Relaxed structures from a DFT study of interstitial H in amorphous In-Ga-Zn oxide (In:Ga:Zn = 5:1:3)

They can include metastable forms and reference structures, such as a clean host or a free molecule. Learned potentials proposed many of the starting structures, and made any amorphous part.

A periodic cell (Ga8HIn40O96Zn24, charge +1), relaxed in r2SCAN:
169
Lattice="12.9704 0 0 0 12.9704 0 0 0 12.9704" pbc="T T T"
O 10.759 6.96 0.034
O 7.319 11.098 0.038
O 10.277 2.728 0.207
O 0.283 4.513 0.259
In 11.094 4.864 0.536
Zn 12.18 11.216 0.48
O 10.571 10.033 0.557
O 7.455 1.565 0.948
Zn 4.097 4.377 0.856
O 2.971 6.008 0.976
O 11.02 12.802 1.028
O 2.287 0.68 1.148
In 1.17 2.718 1.113
In 7.259 4.278 1.103
In 4.128 7.777 1.134
Zn 4.304 0.636 1.159
O 5.928 8.847 1.222
In 2.821 11.064 1.294
O 4.789 11.714 1.396
Zn 7.59 7.813 1.612
O 2.612 9.049 1.64
Zn 9.266 2.092 1.706
O 0.695 11.197 1.777
In 0.537 9.018 2.113
In 6.504 10.624 2.107
O 7.413 6.072 2.264
Ga 10.174 9.855 2.282
O 4.992 4.075 2.537
O 10.513 5.305 2.53
O 0.484 6.986 2.619
O 0.015 1.834 2.683
O 8.061 3.352 2.739
O 8.42 9.305 2.663
In 11.455 0.284 2.921
O 4.879 1.256 2.928
Zn 6.87 1.624 2.933
O 2.041 3.869 2.867
In 2.247 5.98 3.004
O 7.001 12.426 3.022
In 1.489 0.185 3.097
O 11.498 8.859 3.137
O 4.355 7.02 3.157
Zn 5.752 5.674 3.334
O 10.352 11.316 3.431
O 9.779 1.337 3.452
O 2.982 11.764 3.493
In 3.764 2.838 3.746
In 11.706 6.576 3.746
In 8.87 5.01 3.893
In 4.949 12.363 3.979
O 5.464 10.247 4.074
In 8.645 12.513 4.234
O 12.831 12.474 4.272
In 0.599 3.048 4.445
O 0.888 9.697 4.355
O 2.184 1.606 4.512
O 12.399 4.724 4.675
In 8.671 8.895 4.741
O 6.888 5.12 4.772
In 4.73 8.259 4.816
In 11.931 10.484 4.762
O 9.628 6.901 4.914
O 7.285 1.369 4.978
O 2.316 6.541 5.004
Zn 2.375 10.859 5.077
O 6.81 8.178 5.202
O 8.051 10.836 5.49
In 10.054 1.975 5.612
O 4.597 3.136 5.644
O 8.98 3.714 5.72
O 12.438 7.189 5.738
In 1.329 8.183 5.689
O 10.091 12.866 5.695
O 12.19 2.099 5.926
In 6.721 3.294 5.879
O 3.348 9.327 5.933
O 10.346 9.491 5.93
Zn 6.178 10.568 6.007
O 5.186 12.413 6.087
O 1.808 3.968 6.159
In 0.111 0.262 6.278
In 7.03 6.512 6.363
O 4.828 6.694 6.481
O 1.966 12.166 6.491
In 0.066 5.24 6.59
Zn 3.082 5.803 6.613
Zn 10.719 7.639 6.567
Zn 6.805 0.433 6.715
O 12.302 11.3 6.723
Ga 3.261 3.089 6.91
In 9.676 11.274 6.95
Zn 3.742 12.722 7.483
O 6.921 4.819 7.562
O 1.414 8.999 7.589
O 6.887 2.111 7.736
O 9.817 1.801 7.819
O 5.694 9.977 7.82
O 2.939 1.596 7.885
O 7.926 12.252 7.912
Zn 8.503 3.322 7.95
O 1.381 6.258 7.962
In 0.955 11.008 8.04
O 7.978 7.503 8.056
In 3.613 9.292 8.146
O 3.667 4.438 8.208
O 11.923 4.465 8.166
Zn 5.188 5.697 8.39
O 11.1 7.586 8.43
O 0.145 0.874 8.461
In 11.663 2.449 8.534
O 10.486 11.757 8.743
Zn 6.515 8.482 8.839
O 2.941 11.215 8.818
O 4.667 7.679 9.097
In 0.481 7.938 9.134
O 5.037 12.959 9.092
Ga 1.656 1.655 9.194
Zn 7.941 5.82 9.234
O 9.314 4.397 9.303
Zn 2.004 4.939 9.285
In 6.565 11.379 9.3
In 9.241 0.312 9.441
Zn 9.44 8.426 9.425
Zn 6.241 1.548 9.499
H 4.229 3.471 9.529
In 11.052 5.763 9.629
O 1.059 3.3 9.796
O 0.202 10.1 9.777
O 6.189 5.665 10.096
O 2.333 8.579 10.209
O 7.722 9.595 10.163
O 4.689 3.007 10.286
O 10.589 1.768 10.394
O 9.273 6.766 10.441
In 11.495 11.122 10.378
O 7.372 0.115 10.474
In 3.784 12.064 10.622
O 2.496 0.921 10.72
O 12.559 6.981 10.73
Ga 3.65 7.368 10.659
O 7.377 2.816 10.82
O 5.266 10.652 10.825
O 2.733 5.779 10.882
O 10.585 9.258 10.943
Ga 6.139 4.143 11.031
In 9.37 3.418 11.228
O 11.271 4.457 11.314
Zn 12.934 3.475 11.408
Zn 1.426 9.831 11.438
O 9.852 12.185 11.365
Ga 3.66 2.111 11.61
O 12.619 12.183 11.774
Ga 11.775 8.139 11.995
In 6.235 9.284 12.023
O 4.672 7.86 12.079
In 9.075 10.326 12.09
O 2.445 11.367 12.138
O 4.83 0.806 12.236
Ga 9.067 6.783 12.235
Zn 1.308 0.126 12.279
In 11.207 0.878 12.26
O 0.182 1.814 12.412
In 6.947 0.2 12.495
Zn 1.771 5.481 12.484
O 8.732 5.004 12.693
O 8.094 8.272 12.705
O 2.882 3.224 12.814
O 5.707 4.365 12.771
O 0.141 9.12 12.808

A periodic cell (Ga8HIn40O96Zn24, charge +1), relaxed in HSE06:
169
Lattice="12.9704 0 0 0 12.9704 0 0 0 12.9704" pbc="T T T"
O 10.769 6.95 0.017
O 7.318 11.089 0.04
O 10.274 2.733 0.188
O 0.285 4.506 0.257
In 11.094 4.859 0.526
Zn 12.169 11.227 0.482
O 10.554 10.058 0.571
Zn 4.114 4.37 0.868
O 7.469 1.475 0.963
O 2.994 6.016 0.998
O 11.049 12.834 1.031
In 1.17 2.713 1.11
In 7.296 4.348 1.097
In 4.129 7.796 1.145
Zn 4.29 0.624 1.171
O 2.272 0.665 1.161
O 5.93 8.857 1.221
In 2.798 11.068 1.294
O 4.762 11.7 1.412
Zn 7.601 7.841 1.615
O 2.605 9.055 1.621
Zn 9.252 2.068 1.679
O 0.69 11.167 1.771
In 0.534 9.01 2.105
In 6.478 10.627 2.112
O 7.418 6.097 2.268
Ga 10.182 9.859 2.296
O 10.529 5.297 2.527
O 4.965 4.086 2.57
O 0.498 6.993 2.643
O 0.029 1.839 2.681
O 8.068 3.366 2.693
O 8.435 9.312 2.683
In 11.465 0.302 2.923
O 4.864 1.251 2.94
Zn 6.861 1.617 2.921
O 2.039 3.875 2.871
In 2.255 5.977 3.011
In 1.499 0.203 3.112
O 11.516 8.87 3.13
O 6.986 12.398 3.051
O 4.37 7.042 3.162
Zn 5.76 5.677 3.338
O 9.775 1.321 3.442
O 10.366 11.327 3.432
O 2.973 11.777 3.505
In 11.717 6.561 3.749
In 3.763 2.84 3.757
In 8.883 4.999 3.889
In 4.94 12.361 3.983
O 5.452 10.246 4.081
In 8.65 12.498 4.215
O 12.836 12.482 4.261
In 0.6 3.054 4.436
O 0.877 9.696 4.383
O 2.182 1.626 4.51
O 12.416 4.725 4.689
In 8.67 8.886 4.747
O 6.911 5.117 4.771
In 4.738 8.264 4.818
In 11.934 10.499 4.759
O 9.647 6.903 4.885
O 7.269 1.389 4.963
O 2.335 6.558 4.995
Zn 2.369 10.854 5.08
O 6.815 8.163 5.198
O 8.055 10.828 5.487
In 10.058 1.964 5.602
O 4.596 3.145 5.648
O 8.993 3.695 5.694
O 12.449 7.169 5.74
In 1.323 8.172 5.681
O 10.048 12.868 5.696
O 12.186 2.069 5.862
In 6.721 3.295 5.871
O 3.355 9.319 5.932
O 10.345 9.505 5.918
Zn 6.18 10.585 6.008
O 5.184 12.421 6.079
O 1.814 3.978 6.164
In 0.117 0.266 6.279
In 7.01 6.505 6.362
O 4.83 6.696 6.493
Zn 10.735 7.652 6.55
O 1.956 12.166 6.501
In 0.069 5.226 6.602
Zn 3.08 5.801 6.607
Zn 6.812 0.442 6.702
O 12.31 11.318 6.717
Ga 3.264 3.096 6.916
In 9.654 11.279 6.94
O 6.927 4.81 7.542
Zn 3.742 12.73 7.484
O 1.423 8.979 7.581
O 6.886 2.113 7.729
O 9.82 1.79 7.816
O 5.694 9.988 7.825
O 2.932 1.605 7.885
Zn 8.505 3.315 7.941
O 7.912 12.247 7.919
O 1.372 6.251 7.968
In 0.959 10.978 8.016
O 7.945 7.487 8.05
In 3.628 9.291 8.119
O 3.672 4.435 8.214
O 11.934 4.445 8.174
O 0.136 0.936 8.445
Zn 5.192 5.684 8.393
O 11.068 7.567 8.417
In 11.63 2.45 8.554
O 10.452 11.717 8.743
Zn 6.509 8.489 8.843
O 2.94 11.19 8.806
O 4.649 7.698 9.106
In 0.509 7.933 9.139
O 5.028 12.954 9.104
Ga 1.655 1.677 9.196
Zn 7.942 5.809 9.223
O 9.323 4.388 9.295
Zn 2.026 4.951 9.302
In 6.555 11.385 9.306
In 9.24 0.289 9.442
Zn 9.438 8.411 9.426
Zn 6.247 1.545 9.494
H 4.235 3.465 9.554
In 11.049 5.759 9.616
O 1.1 3.313 9.833
O 0.189 10.105 9.751
O 6.192 5.647 10.091
O 2.312 8.582 10.226
O 7.697 9.594 10.173
O 4.691 3.007 10.309
O 10.574 1.753 10.394
O 9.274 6.753 10.434
In 11.485 11.109 10.369
O 7.378 0.119 10.475
In 3.765 12.044 10.605
O 2.5 0.917 10.713
O 12.542 6.988 10.697
Ga 3.644 7.395 10.671
O 7.39 2.831 10.825
O 2.728 5.809 10.902
O 5.281 10.691 10.853
Ga 6.144 4.141 11.046
O 10.576 9.259 10.953
In 9.377 3.421 11.221
O 11.271 4.456 11.303
Zn 12.94 3.477 11.415
Zn 1.404 9.838 11.44
O 9.855 12.171 11.358
Ga 3.661 2.093 11.618
O 12.603 12.176 11.759
Ga 11.775 8.13 11.976
In 6.237 9.297 12.025
O 4.665 7.894 12.089
In 9.077 10.329 12.102
O 2.44 11.37 12.132
Ga 9.079 6.794 12.223
Zn 1.297 0.122 12.267
O 4.836 0.808 12.256
In 11.209 0.877 12.252
O 0.177 1.809 12.416
In 6.932 0.174 12.486
Zn 1.787 5.495 12.517
O 8.749 5.018 12.683
O 8.097 8.269 12.701
O 2.901 3.199 12.841
O 5.734 4.372 12.79
O 0.129 9.102 12.802

A periodic cell (Ga8HIn40O96Zn24, charge +1), relaxed in r2SCAN:
169
Lattice="12.9704 0 0 0 12.9704 0 0 0 12.9704" pbc="T T T"
O 10.759 7.048 0.047
O 10.37 2.793 0.246
O 0.306 4.535 0.231
In 11.137 4.946 0.547
O 10.509 10.101 0.539
Zn 12.161 11.239 0.451
Zn 4.09 4.353 0.884
O 7.528 1.69 1.031
O 2.964 5.995 0.999
O 11.029 12.837 0.982
O 2.293 0.735 1.132
Zn 4.32 0.719 1.138
In 1.163 2.736 1.087
In 4.102 7.764 1.094
In 7.344 4.333 1.195
O 5.86 8.94 1.234
In 2.823 11.114 1.278
O 2.598 9.085 1.519
O 4.77 11.798 1.482
Zn 7.513 7.869 1.648
Zn 9.341 2.21 1.753
O 0.691 11.251 1.754
In 6.561 10.75 2.015
In 0.535 9.048 2.104
Ga 10.145 9.83 2.254
O 7.374 6.137 2.354
O 10.489 5.356 2.515
O 4.909 4.16 2.609
O 12.931 1.831 2.654
O 8.384 9.351 2.668
O 0.562 7.052 2.752
In 11.431 0.262 2.894
O 4.923 1.322 2.921
O 8.089 3.431 2.875
O 1.97 3.855 2.85
Zn 6.924 1.641 2.964
O 7.025 12.513 3.039
In 1.429 0.2 3.053
In 2.27 5.939 3.07
O 11.483 8.855 3.087
O 4.265 7.074 3.167
O 9.757 1.317 3.449
Zn 5.698 5.734 3.399
O 10.346 11.308 3.391
O 2.927 11.785 3.451
In 3.7 2.834 3.703
In 11.712 6.573 3.752
In 4.888 12.392 3.882
In 8.812 5.162 3.959
O 5.559 10.348 4.017
In 8.673 12.438 4.222
O 0.829 9.693 4.316
O 12.792 12.462 4.278
O 2.151 1.596 4.463
In 0.475 2.997 4.453
In 4.768 8.479 4.637
O 12.351 4.732 4.678
In 8.609 8.845 4.748
In 11.874 10.446 4.748
O 9.695 6.931 4.849
O 6.763 5.189 4.905
O 6.785 8.013 5.045
Zn 2.216 10.957 5.015
O 7.416 1.425 5.088
O 2.192 6.279 5.174
O 8.042 10.81 5.485
In 9.88 1.939 5.575
O 4.514 3.16 5.594
In 1.371 8.138 5.572
O 8.953 3.801 5.749
O 3.26 9.447 5.699
O 10.093 12.825 5.704
In 6.671 3.302 5.827
O 12.447 7.223 5.76
O 10.287 9.489 5.907
O 12.013 2.048 5.951
Zn 6.181 10.724 5.978
O 5.13 12.476 6.002
In 12.915 0.203 6.317
O 1.468 3.648 6.261
In 6.603 6.574 6.547
O 4.609 7.269 6.513
Zn 10.708 7.644 6.543
O 1.874 12.195 6.485
In 0.128 5.272 6.575
Zn 6.694 0.509 6.736
O 12.286 11.186 6.731
Ga 3.09 3.023 6.775
Zn 3.194 6.015 6.852
In 9.615 11.255 6.965
Zn 3.668 12.689 7.399
O 1.546 8.844 7.558
O 6.401 2.209 7.748
Zn 8.768 3.722 7.726
O 6.89 4.78 7.652
O 5.778 9.993 7.725
O 9.679 1.938 7.8
In 3.773 9.165 7.817
O 2.971 1.571 7.876
O 7.868 12.34 7.865
O 3.614 4.441 7.955
In 1.007 10.854 7.953
O 11.804 4.54 8.094
O 1.412 6.191 8.066
O 7.787 7.473 8.059
O 0.107 0.907 8.437
In 11.66 2.495 8.386
O 10.848 7.623 8.405
Zn 5.371 3.902 8.478
O 2.985 11.024 8.678
O 10.457 11.895 8.694
Zn 6.462 8.526 8.934
O 4.944 12.789 9.023
Ga 1.655 1.646 9.153
In 0.672 7.895 9.225
O 4.663 7.856 9.222
Zn 2.153 4.839 9.303
Zn 7.892 5.929 9.275
In 6.574 11.36 9.274
In 9.201 0.452 9.402
O 9.231 4.495 9.378
Zn 6.002 1.373 9.473
Zn 9.412 8.518 9.457
In 10.999 5.851 9.603
O 0.212 10.1 9.736
O 1.073 3.29 9.768
O 7.772 9.659 10.123
O 10.642 1.855 10.337
O 4.912 2.926 10.281
In 11.514 11.209 10.277
O 7.309 0.148 10.385
O 6.293 5.455 10.355
O 9.201 6.866 10.493
O 2.224 8.516 10.534
In 3.689 11.889 10.491
O 2.55 0.898 10.665
O 12.454 7.085 10.681
Ga 3.649 7.409 10.691
O 5.276 10.614 10.817
O 2.822 5.753 10.869
O 10.567 9.396 10.935
H 5.914 6.117 10.961
O 7.579 2.64 11.221
In 9.476 3.481 11.269
Ga 6.228 3.83 11.283
O 11.306 4.56 11.304
O 9.841 12.323 11.309
Zn 12.934 3.512 11.359
Ga 3.714 2.13 11.519
Zn 1.327 9.896 11.522
O 12.632 12.194 11.73
Ga 11.715 8.236 11.969
O 4.854 7.665 12.07
In 6.233 9.314 12.056
In 9.064 10.484 12.065
O 2.44 11.405 12.122
Zn 1.329 0.178 12.228
In 11.231 0.922 12.218
O 4.927 0.946 12.294
Ga 9.058 6.852 12.291
In 7.055 0.497 12.414
O 0.204 1.842 12.365
Zn 1.858 5.412 12.459
O 2.908 3.248 12.741
O 8.774 5.069 12.763
O 8.054 8.33 12.75
O 5.757 4.426 12.906
O 0.048 9.199 12.857
O 7.316 11.256 12.967

A periodic cell (Ga8HIn40O96Zn24, charge +1), relaxed in HSE06:
169
Lattice="12.9704 0 0 0 12.9704 0 0 0 12.9704" pbc="T T T"
O 10.774 7.026 0.018
O 10.387 2.812 0.25
O 0.314 4.528 0.219
Zn 12.167 11.246 0.464
In 11.145 4.941 0.551
O 10.509 10.127 0.556
Zn 4.118 4.337 0.933
O 3.003 6 1.002
O 11.074 12.861 1.001
O 2.289 0.747 1.127
Zn 4.319 0.71 1.144
O 7.565 1.563 1.066
In 1.174 2.737 1.084
In 4.118 7.777 1.088
In 7.414 4.455 1.216
O 5.87 8.95 1.2
In 2.823 11.103 1.271
O 4.753 11.785 1.445
O 2.601 9.079 1.489
Zn 7.534 7.905 1.633
Zn 9.325 2.197 1.736
O 0.717 11.222 1.739
In 6.528 10.753 1.999
In 0.541 9.037 2.088
Ga 10.159 9.848 2.269
O 7.367 6.191 2.38
O 10.493 5.359 2.512
O 12.957 1.842 2.641
O 4.859 4.181 2.687
O 0.562 7.045 2.728
O 8.405 9.36 2.673
O 8.114 3.465 2.834
O 1.977 3.865 2.847
In 11.445 0.304 2.91
O 4.893 1.315 2.932
In 1.45 0.217 3.043
Zn 6.906 1.636 2.963
In 2.28 5.948 3.052
O 11.503 8.869 3.075
O 7.006 12.466 3.051
O 4.279 7.098 3.156
Zn 5.71 5.744 3.421
O 10.366 11.332 3.391
O 2.944 11.809 3.445
O 9.767 1.33 3.457
In 11.716 6.572 3.735
In 3.698 2.827 3.753
In 4.906 12.398 3.905
In 8.834 5.112 4.028
O 5.528 10.34 4.008
In 8.677 12.445 4.185
O 12.816 12.469 4.248
O 0.826 9.694 4.318
In 0.488 3.022 4.426
O 2.137 1.607 4.462
In 4.756 8.478 4.642
O 12.332 4.73 4.673
In 8.605 8.839 4.736
In 11.889 10.473 4.732
O 9.687 6.922 4.832
O 6.791 5.185 4.922
O 7.314 1.454 5.001
Zn 2.229 10.954 4.994
O 2.191 6.333 5.128
O 6.776 8.051 5.088
O 8.055 10.806 5.453
In 9.942 1.957 5.588
In 1.343 8.149 5.574
O 4.509 3.146 5.65
O 12.439 7.209 5.742
O 3.255 9.444 5.703
O 10.024 12.85 5.697
O 12.059 2.027 5.842
O 8.909 3.73 5.821
In 6.637 3.308 5.88
O 10.301 9.501 5.871
Zn 6.201 10.703 5.97
O 5.17 12.478 6.009
O 1.496 3.708 6.223
In 0.012 0.238 6.284
In 6.575 6.571 6.535
O 4.59 7.261 6.495
Zn 10.704 7.654 6.517
O 1.897 12.2 6.477
In 0.082 5.258 6.565
Zn 6.816 0.468 6.673
O 12.303 11.245 6.699
Ga 3.087 3.072 6.82
Zn 3.135 6.045 6.819
In 9.626 11.254 6.932
Zn 3.692 12.711 7.386
O 1.53 8.873 7.545
O 6.707 4.787 7.674
O 5.754 10.003 7.73
O 9.806 1.805 7.826
O 6.832 2.142 7.755
In 3.76 9.186 7.805
O 2.97 1.601 7.883
Zn 8.528 3.34 7.898
In 1.001 10.877 7.934
O 7.887 12.257 7.863
O 3.513 4.512 7.993
O 1.334 6.234 8.035
O 11.837 4.51 8.123
O 7.73 7.429 8.065
O 0.128 0.941 8.412
O 10.773 7.583 8.379
In 11.666 2.494 8.487
O 2.975 11.038 8.674
O 10.421 11.764 8.719
Zn 5.207 4.414 8.797
Zn 6.434 8.531 8.919
O 4.95 12.832 9.022
Ga 1.663 1.661 9.162
Zn 7.913 5.853 9.201
O 4.621 7.844 9.197
In 0.661 7.931 9.21
Zn 2.011 4.897 9.302
In 6.562 11.375 9.272
In 9.231 0.366 9.41
Zn 6.024 1.434 9.379
O 9.191 4.389 9.352
Zn 9.375 8.487 9.47
In 10.975 5.827 9.567
O 0.207 10.114 9.707
O 1.043 3.286 9.783
O 7.723 9.631 10.136
O 4.945 2.951 10.29
In 11.507 11.167 10.303
O 7.322 0.161 10.363
O 10.646 1.823 10.377
O 6.264 5.389 10.37
O 9.181 6.801 10.462
O 2.198 8.525 10.527
In 3.688 11.898 10.468
O 12.428 7.091 10.619
O 2.568 0.918 10.668
Ga 3.625 7.434 10.687
O 2.811 5.768 10.843
O 5.271 10.641 10.807
H 5.877 6.066 10.95
O 10.547 9.365 10.951
O 7.619 2.611 11.302
In 9.496 3.469 11.281
O 11.295 4.566 11.282
O 9.854 12.292 11.321
Zn 12.918 3.507 11.387
Ga 6.261 3.764 11.37
Ga 3.733 2.139 11.523
Zn 1.321 9.913 11.521
O 12.632 12.181 11.726
Ga 11.732 8.209 11.946
In 6.242 9.331 12.029
O 4.842 7.694 12.052
In 9.072 10.469 12.09
O 2.452 11.416 12.105
Zn 1.335 0.174 12.228
In 11.246 0.91 12.232
O 4.963 1.008 12.322
Ga 9.078 6.855 12.257
In 7.069 0.49 12.392
O 0.209 1.834 12.374
Zn 1.911 5.385 12.473
O 2.932 3.266 12.744
O 8.786 5.084 12.744
O 8.064 8.315 12.727
O 0.044 9.18 12.839
O 7.314 11.23 12.947
O 5.8 4.416 12.966

A periodic cell (Ga8HIn40O96Zn24, charge -1), relaxed in r2SCAN:
169
Lattice="12.9704 0 0 0 12.9704 0 0 0 12.9704" pbc="T T T"
O 10.814 7.05 0.034
O 5.795 4.354 0.061
O 0.357 4.525 0.169
O 3.246 2.775 0.306
O 10.403 2.797 0.257
In 11.156 4.933 0.519
O 10.554 10.076 0.53
Zn 12.18 11.224 0.466
Zn 4.103 4.39 0.937
Zn 4.216 0.907 1.02
O 2.976 6.037 0.958
O 10.985 12.824 0.973
O 2.215 0.46 1.121
O 7.552 1.53 1.072
In 1.2 2.715 1.107
In 7.508 4.413 1.139
In 4.114 7.831 1.105
O 5.903 8.982 1.205
In 2.833 11.203 1.252
O 2.634 9.168 1.502
O 4.787 11.933 1.494
Zn 7.529 7.899 1.612
Zn 9.335 2.123 1.712
O 0.634 11.176 1.8
In 6.545 10.805 1.952
In 0.604 9.006 2.102
Ga 10.195 9.789 2.246
O 7.369 6.165 2.31
O 10.523 5.346 2.494
O 12.928 1.771 2.629
O 8.438 9.323 2.647
O 8.125 3.433 2.81
O 0.685 7.007 2.776
In 11.432 0.225 2.885
O 4.9 1.427 2.87
O 1.817 3.816 2.893
O 4.415 4.51 2.872
Zn 6.93 1.623 2.961
In 1.403 0.137 3.073
In 2.44 5.857 3.105
O 11.536 8.803 3.071
O 7.039 12.488 3.051
O 4.307 7.197 3.155
Zn 5.743 5.811 3.396
O 10.376 11.268 3.387
O 9.78 1.303 3.454
O 2.946 11.771 3.468
In 11.785 6.54 3.726
In 3.621 2.813 3.783
In 4.9 12.445 3.817
In 8.879 5.072 4.018
O 5.565 10.37 4.001
In 8.698 12.423 4.209
O 0.891 9.668 4.319
O 12.775 12.419 4.289
In 0.45 2.974 4.445
O 2.108 1.536 4.474
O 12.293 4.695 4.703
In 4.811 8.512 4.678
In 8.639 8.808 4.715
In 11.926 10.393 4.731
O 6.817 5.141 4.842
O 9.731 6.886 4.84
O 7.373 1.428 4.991
O 6.822 7.968 5.01
Zn 2.276 10.936 5.035
O 2.215 6.25 5.209
O 8.074 10.771 5.451
In 9.941 1.936 5.602
In 1.425 8.121 5.575
O 4.511 3.06 5.668
O 12.489 7.218 5.736
O 10.096 12.814 5.703
O 8.941 3.734 5.796
O 3.305 9.45 5.76
O 12.068 2.018 5.923
In 6.638 3.285 5.873
O 10.323 9.441 5.865
Zn 6.2 10.75 5.942
O 5.168 12.507 5.96
O 1.511 3.648 6.238
In 12.928 0.161 6.313
In 6.639 6.522 6.507
O 4.645 7.213 6.475
Zn 10.733 7.591 6.518
O 1.904 12.178 6.485
In 0.155 5.265 6.556
Zn 6.818 0.449 6.664
O 12.316 11.132 6.717
Ga 3.111 3.05 6.872
Zn 3.194 6.041 6.913
In 9.673 11.195 6.934
Zn 3.704 12.698 7.391
O 6.726 4.719 7.569
O 1.564 8.848 7.559
O 6.924 2.1 7.726
O 5.807 9.986 7.692
O 9.848 1.853 7.822
O 7.945 12.248 7.817
O 2.948 1.563 7.907
Zn 8.55 3.403 7.874
In 3.782 9.226 7.897
O 11.747 4.583 8.004
O 7.815 7.392 8.042
In 1.04 10.872 7.981
O 3.552 4.472 8.051
O 1.397 6.148 8.102
O 0.088 0.751 8.418
In 11.767 2.531 8.421
O 10.881 7.638 8.382
O 3.02 11.083 8.718
O 10.48 11.782 8.694
Zn 5.271 4.507 8.86
Zn 6.505 8.497 8.883
O 5.027 12.841 8.94
Ga 1.6 1.546 9.152
O 4.702 7.815 9.172
In 0.699 7.874 9.212
In 6.621 11.379 9.23
Zn 6.05 1.472 9.348
Zn 7.859 5.875 9.328
In 9.279 0.395 9.37
O 9.194 4.416 9.356
Zn 2.041 4.738 9.387
Zn 9.431 8.51 9.425
O 0.724 3.176 9.532
In 10.989 5.827 9.543
O 0.246 10.076 9.745
O 7.802 9.634 10.073
O 7.372 0.205 10.318
O 5.082 2.904 10.274
O 6.259 5.403 10.288
In 11.556 11.174 10.292
O 10.686 1.825 10.368
O 9.246 6.842 10.448
O 2.303 8.517 10.429
In 3.809 12.032 10.543
O 2.481 0.816 10.634
O 12.487 7.042 10.663
Ga 3.719 7.38 10.667
O 5.319 10.634 10.739
H 2.656 3.385 10.849
O 2.74 5.807 10.875
O 10.594 9.361 10.937
In 9.512 3.449 11.246
Zn 12.937 3.476 11.345
Ga 6.284 3.914 11.326
O 11.323 4.553 11.268
O 9.895 12.282 11.287
Ga 3.647 2.248 11.42
O 7.619 2.672 11.47
Zn 1.435 9.851 11.498
O 12.648 12.182 11.758
Ga 11.775 8.22 11.941
In 6.255 9.335 12.007
O 4.823 0.804 12.081
O 4.78 7.814 12.091
In 9.094 10.477 12.066
O 2.503 11.354 12.091
Zn 1.359 0.126 12.213
In 11.264 0.908 12.226
Ga 9.121 6.896 12.244
In 6.982 0.574 12.332
O 0.255 1.845 12.376
Zn 1.752 5.653 12.479
O 8.873 5.115 12.717
O 8.092 8.345 12.711
O 0.134 9.133 12.822
O 7.316 11.238 12.902
